Relaxed structures from a DFT study of the aqueous cleavage of the Si-N bond of Si(NH2)2-NH in the ring Si(NH2)2NH(SiH2NH) (a cluster model of silicon nitride) by H3PO4; 3 further explicit waters

They can include metastable forms and fragments. Learned potentials proposed many of the starting structures.

The reactants' complex (17 H, 4 N, 7 O, 1 P and 2 Si atoms, singlet), relaxed in B3LYP-D4 in a continuum of water:
31
pbc="F F F"
N -0.571 1.05 -1.441
Si -1.756 1.194 -0.21
N -3.169 0.483 -0.766
N -1.96 2.621 0.724
Si -1.257 2.058 2.193
N -0.979 0.489 1.317
O 0.449 -1.539 -1.493
P 1.118 -1.979 -0.103
O 0.262 -3 0.589
O 2.449 -2.72 -0.559
O 1.436 -0.721 0.684
O 4.169 -1.097 -1.748
O -1.879 -2.107 1.998
O 3.133 1.05 -0.423
H 0.314 1.538 -1.29
H -0.885 1.226 -2.398
H -4.055 0.574 -0.276
H -3.182 -0.252 -1.469
H -2.376 3.515 0.48
H 0.023 2.665 2.602
H -2.165 1.871 3.34
H -1.459 -0.369 1.682
H 0.068 -0.61 -1.491
H -1.123 -2.482 1.472
H 3.109 -2.13 -1.04
H 4.006 -1.031 -2.701
H 3.857 -0.236 -1.367
H 0.014 0.168 1.177
H -2.675 -2.354 1.504
H 2.45 0.459 -0.006
H 2.634 1.665 -0.981

The products' complex (17 H, 4 N, 7 O, 1 P and 2 Si atoms, singlet), relaxed in B3LYP-D4 in a continuum of water:
31
pbc="F F F"
N -0.201 2.516 -0.346
Si 0.682 0.946 0.422
N 1.668 -0.6 1.066
N -0.601 0.744 1.564
Si -1.392 -0.621 2.259
N -2.097 -1.605 0.993
O 1.336 -1.514 -2.692
P 0.144 -1.047 -1.906
O 0.576 0.255 -1.091
O -0.146 -2.149 -0.788
O -1.116 -0.716 -2.658
O 2.057 1.815 0.767
O 3.563 -1.1 -1.136
O -2.564 1.251 -1.479
H -2.075 0.525 -1.949
H -0.39 3.275 0.316
H 2.006 -0.483 2.025
H 2.492 -0.741 0.454
H -1.171 1.582 1.689
H -0.451 -1.528 2.955
H -2.391 -0.082 3.212
H -0.935 -1.959 -0.168
H 1.161 -1.489 1.025
H -2.844 -1.155 0.457
H -1.108 2.219 -0.755
H 0.343 2.925 -1.113
H 2.067 2.765 0.586
H 4.071 -1.923 -1.083
H -2.439 -2.522 1.294
H -3.052 1.718 -2.173
H 2.81 -1.302 -1.748

An intermediate (17 H, 4 N, 7 O, 1 P and 2 Si atoms, singlet), relaxed in B3LYP-D4 in a continuum of water:
31
pbc="F F F"
N 1.506 1.116 -1.342
Si 0.881 -0.462 -0.278
N 0.009 -1.002 -1.694
N 2.524 -0.822 0.18
Si 2.192 -2.29 1.018
N 0.506 -1.931 0.804
O -2.437 0.367 0.671
P -1.269 1.273 1.219
O 0.066 0.705 0.666
O -1.43 2.717 0.888
O -1.276 1.037 2.765
O -2.401 0.402 -1.906
O -0.515 -1.345 3.247
O -1.006 2.819 -1.853
H 2.075 1.737 -0.76
H 2.084 0.863 -2.149
H 0.361 -0.734 -2.613
H -0.237 -1.991 -1.716
H 3.382 -0.317 -0.018
H 2.663 -2.334 2.428
H 2.664 -3.541 0.365
H -0.138 -1.589 2.33
H -1.259 -1.95 3.391
H -2.526 0.385 -0.35
H -2.046 1.308 -2.056
H -1.194 3.667 -2.281
H -1.576 -0.162 -1.909
H -1.005 0.075 3.031
H -0.153 -2.647 0.498
H 0.722 1.689 -1.687
H -1.167 2.958 -0.89

An intermediate (17 H, 4 N, 7 O, 1 P and 2 Si atoms, singlet), relaxed in B3LYP-D4 in a continuum of water:
31
pbc="F F F"
N 0.727 -1.453 -1.313
Si 0.121 0.159 -1.17
N 1.777 0.818 -0.461
N 0.045 1.345 -2.434
Si -1.392 0.953 -3.274
N -1.676 -0.332 -2.064
O -0.618 0.52 0.282
P -1.95 0.214 1.113
O -1.885 -1.362 1.369
O -3.163 0.473 0.266
O -1.834 0.976 2.405
O 0.554 1.427 3.514
O 0.537 -2.376 1.405
O 2.154 -0.305 2.206
H 0.63 -2.196 0.437
H 0.234 -2.124 -1.899
H 2.023 0.369 0.443
H 1.716 1.823 -0.266
H 0.729 2.075 -2.617
H -2.462 1.973 -3.266
H -1.241 0.38 -4.629
H -1.788 -1.287 -2.416
H 1.615 0.332 2.749
H 0.457 1.241 4.459
H -0.347 1.254 3.119
H 3.001 -0.4 2.666
H 2.574 0.695 -1.095
H -2.46 -0.145 -1.413
H -0.96 -1.744 1.501
H 1.731 -1.586 -1.425
H 1.151 -1.716 1.808

A reactant or product on its own (11 H, 4 N, 4 O, 1 P and 2 Si atoms, singlet), relaxed in B3LYP-D4 in a continuum of water:
22
pbc="F F F"
N 0.509 -0.027 -2.607
Si -0.373 1.381 -1.81
N -1.307 0.779 -0.528
Si -0.803 0.233 1.038
N -1.423 -1.326 1.255
N -1.198 1.149 2.414
O 0.858 0.37 0.926
P 2.073 -0.643 0.68
O 3.35 0.079 0.93
O 1.921 -1.734 1.862
O 1.853 -1.321 -0.648
H 1.076 -0.566 -1.88
H 1.163 0.271 -3.344
H -1.22 1.95 -2.873
H 0.735 2.261 -1.405
H -2.308 0.698 -0.718
H -1.469 -1.782 2.163
H -1.58 -1.969 0.484
H -0.704 2.016 2.613
H -2.164 1.199 2.731
H 1.149 -2.318 1.756
H -0.137 -0.7 -3.041
